Relaxed structures: Ibam SiS2(010) on I-42d ZnGeAs2(100)

2 cells of SiS2(010) on 1 of ZnGeAs2(100), with [100] along [010]; the film is strained by +1.4% and +1.1% in the plane and −1.6% along its normal. The learned potential PET-MAD placed the film on the substrate, for up to three pairs of terminations. DFT then relaxed up to 6 Å on each side of the interface, with the rest of the substrate held and the rest of the film rigid, and the same atoms of each slab alone.

The interface (32 As, 16 Ge, 32 S, 16 Si and 16 Zn atoms), relaxed in r2SCAN+rVV10:
112
Lattice="5.655 0 0 0 11.166 0 0 0 56" pbc="T T F"
As 1.062 0.611 7.414
As 4.942 9.987 7.516
Ge 2.905 10.941 8.911
Ge 0.466 8.264 8.986
Zn 0.352 2.243 9.07
Zn 2.192 6.415 9.265
As 1.391 4.216 10.196
As 4.122 1.42 10.273
As 4.322 7.1 10.25
As 1.526 9.775 10.543
Zn 5.608 0.058 11.713
Ge 2.806 2.842 11.713
Ge 5.593 5.573 11.679
Zn 2.9 8.329 11.806
As 1.417 1.396 13.145
As 4.241 4.187 13.141
As 1.41 6.979 13.145
As 4.241 9.77 13.149
Ge 2.828 0 14.559
Zn 0 2.792 14.559
Zn 2.828 5.583 14.559
Ge 0 8.374 14.559
As 4.238 1.396 15.973
As 1.414 4.187 15.976
As 4.245 6.979 15.973
As 1.414 9.77 15.969
Zn 0 0 17.386
Ge 2.828 2.792 17.386
Ge 0 5.583 17.386
Zn 2.828 8.374 17.386
As 1.417 1.396 18.8
As 4.241 4.187 18.796
As 1.41 6.979 18.8
As 4.241 9.77 18.804
Ge 2.828 0 20.214
Zn 0 2.792 20.214
Zn 2.828 5.583 20.214
Ge 0 8.374 20.214
As 4.238 1.396 21.628
As 1.414 4.187 21.631
As 4.245 6.979 21.628
As 1.414 9.77 21.624
Zn 0 0 23.041
Ge 2.828 2.792 23.041
Ge 0 5.583 23.041
Zn 2.828 8.374 23.041
As 4.202 4.207 24.427
As 1.476 1.312 24.469
As 1.428 7.011 24.465
As 4.265 9.76 24.464
Zn 5.566 2.705 25.712
Zn 2.848 5.634 25.901
Ge 0.04 8.435 25.895
Ge 2.927 11.111 25.945
As 1.29 4.136 27.018
As 4.193 1.494 27.338
As 4.367 6.995 27.303
As 1.442 9.805 27.433
Zn 0.622 0.811 28.405
Zn 2.492 7.855 28.501
Ge 2.38 2.634 28.575
Ge 5.587 5.341 28.631
As 3.564 4.376 29.987
As 1.775 6.186 30.089
S 4.452 0.939 32.083
S 1.093 9.326 32.123
S 1.062 3.726 32.168
S 4.398 6.576 32.221
Si 5.544 2.345 33.278
Si 5.57 5.141 33.283
Si 5.623 7.937 33.305
Si 5.594 10.724 33.258
S 1.067 0.961 34.402
S 4.376 3.747 34.39
S 1.115 6.514 34.409
S 4.452 9.342 34.412
S 3.923 0.956 36.856
S 1.58 3.747 36.855
S 3.923 6.539 36.856
S 1.58 9.33 36.855
Si 2.751 2.351 37.97
Si 2.75 5.144 37.969
Si 2.751 7.934 37.97
Si 2.75 10.727 37.969
S 1.578 0.956 39.082
S 3.919 3.748 39.085
S 1.578 6.539 39.082
S 3.919 9.332 39.085
S 4.408 0.956 41.529
S 1.096 3.748 41.529
S 4.408 6.539 41.529
S 1.096 9.331 41.529
Si 5.578 2.352 42.642
Si 5.578 5.142 42.643
Si 5.578 7.935 42.642
Si 5.578 10.725 42.643
S 1.091 0.957 43.758
S 4.406 3.748 43.755
S 1.091 6.54 43.758
S 4.406 9.331 43.755
S 3.908 0.956 46.285
S 1.592 3.746 46.286
S 3.908 6.539 46.285
S 1.592 9.329 46.286
Si 2.751 2.35 47.415
Si 2.75 5.143 47.414
Si 2.751 7.933 47.415
Si 2.75 10.726 47.414
S 1.606 0.956 48.558
S 3.896 3.748 48.556
S 1.606 6.539 48.558
S 3.896 9.331 48.556

The strained slab of Ibam SiS2(010) alone (32 S and 16 Si atoms), relaxed in r2SCAN+rVV10:
48
Lattice="5.655 0 0 0 11.166 0 0 0 30.24" pbc="T T F"
S 4.43 0.963 6.869
S 1.065 3.756 6.871
S 4.426 6.546 6.873
S 1.064 9.337 6.872
Si 5.575 2.358 8.012
Si 5.572 5.15 8.015
Si 5.572 7.941 8.015
Si 5.574 10.733 8.014
S 1.077 0.963 9.143
S 4.416 3.752 9.143
S 1.073 6.546 9.148
S 4.415 9.338 9.143
S 3.916 0.964 11.669
S 1.573 3.755 11.669
S 3.916 6.547 11.669
S 1.573 9.338 11.669
Si 2.744 2.358 12.783
Si 2.743 5.151 12.782
Si 2.744 7.941 12.783
Si 2.743 10.734 12.782
S 1.571 0.964 13.895
S 3.912 3.756 13.898
S 1.571 6.547 13.895
S 3.912 9.339 13.898
S 4.401 0.963 16.342
S 1.089 3.755 16.343
S 4.401 6.546 16.342
S 1.089 9.338 16.343
Si 5.571 2.36 17.456
Si 5.571 5.15 17.456
Si 5.571 7.943 17.456
Si 5.571 10.733 17.456
S 1.084 0.965 18.572
S 4.399 3.755 18.568
S 1.084 6.548 18.572
S 4.399 9.338 18.568
S 3.901 0.963 21.098
S 1.585 3.754 21.099
S 3.901 6.546 21.098
S 1.585 9.337 21.099
Si 2.744 2.358 22.228
Si 2.743 5.151 22.227
Si 2.744 7.941 22.228
Si 2.743 10.733 22.227
S 1.599 0.963 23.371
S 3.889 3.756 23.369
S 1.599 6.546 23.371
S 3.889 9.338 23.369

The interface (32 As, 16 Ge, 32 S, 16 Si and 16 Zn atoms), relaxed in r2SCAN+rVV10:
112
Lattice="5.655 0 0 0 11.166 0 0 0 56" pbc="T T F"
Ge 5.215 6.124 7.556
Zn 0.009 0.007 9.061
As 1.708 1.556 9.2
As 4.008 9.549 9.358
As 4.843 4.76 9.472
As 0.979 6.553 9.518
Zn 0.159 2.689 10.737
Ge 2.759 0.016 10.778
Zn 2.913 5.554 10.823
Ge 5.576 8.371 10.859
As 4.245 1.413 12.19
As 1.444 4.167 12.231
As 1.402 9.747 12.241
As 4.203 6.988 12.302
Zn 0 0 13.648
Ge 2.828 2.792 13.648
Ge 0 5.583 13.648
Zn 2.828 8.374 13.648
As 1.417 1.396 15.062
As 4.241 4.187 15.058
As 1.41 6.979 15.062
As 4.241 9.77 15.065
Ge 2.828 0 16.475
Zn 0 2.792 16.475
Zn 2.828 5.583 16.475
Ge 0 8.374 16.475
As 4.238 1.396 17.889
As 1.414 4.187 17.893
As 4.245 6.979 17.889
As 1.414 9.77 17.886
Zn 0 0 19.303
Ge 2.828 2.792 19.303
Ge 0 5.583 19.303
Zn 2.828 8.374 19.303
As 1.417 1.396 20.717
As 4.241 4.187 20.713
As 1.41 6.979 20.717
As 4.241 9.77 20.72
Ge 2.828 0 22.131
Zn 0 2.792 22.131
Zn 2.828 5.583 22.131
Ge 0 8.374 22.131
As 4.238 1.396 23.544
As 1.414 4.187 23.548
As 4.245 6.979 23.544
As 1.414 9.77 23.541
Zn 2.798 8.345 24.943
Zn 5.642 11.162 24.95
Ge 2.845 2.808 24.958
Ge 0.013 5.594 24.97
As 1.436 1.385 26.343
As 4.233 9.732 26.311
As 4.247 4.206 26.397
As 1.415 6.979 26.392
Ge 2.818 11.094 27.728
Zn 0.054 2.801 27.785
Ge 5.59 8.353 27.785
Zn 2.872 5.67 27.882
As 4.276 1.27 29.249
As 1.168 9.979 29.189
Ge 2.608 2.891 29.275
As 4.505 6.844 29.342
As 1.08 4.509 29.41
Zn 2.789 8.357 29.737
S 1.566 1.512 32.146
S 4.016 4.262 32.096
S 1.648 7.113 32.066
S 3.971 9.899 32.079
Si 2.781 0.116 33.213
Si 2.791 2.905 33.218
Si 2.842 5.693 33.16
Si 2.828 8.492 33.218
S 3.963 1.505 34.326
S 1.636 4.341 34.296
S 4.014 7.08 34.29
S 1.641 9.864 34.338
S 1.157 1.516 36.755
S 4.469 4.307 36.754
S 1.157 7.099 36.755
S 4.469 9.89 36.754
Si 5.639 0.12 37.868
Si 5.64 2.91 37.869
Si 5.639 5.703 37.868
Si 5.64 8.493 37.869
S 4.467 1.516 38.981
S 1.152 4.308 38.984
S 4.467 7.099 38.981
S 1.152 9.891 38.984
S 1.641 1.515 41.427
S 3.984 4.307 41.428
S 1.641 7.098 41.427
S 3.984 9.89 41.428
Si 2.812 0.119 42.542
Si 2.812 2.912 42.541
Si 2.812 5.702 42.542
Si 2.812 8.495 42.541
S 3.98 1.516 43.657
S 1.64 4.307 43.654
S 3.98 7.099 43.657
S 1.64 9.89 43.654
S 1.142 1.515 46.184
S 4.481 4.305 46.185
S 1.142 7.098 46.184
S 4.481 9.888 46.185
Si 5.638 0.119 47.313
Si 5.64 2.91 47.314
Si 5.638 5.702 47.313
Si 5.64 8.493 47.314
S 4.495 1.515 48.457
S 1.13 4.307 48.455
S 4.495 7.098 48.457
S 1.13 9.89 48.455
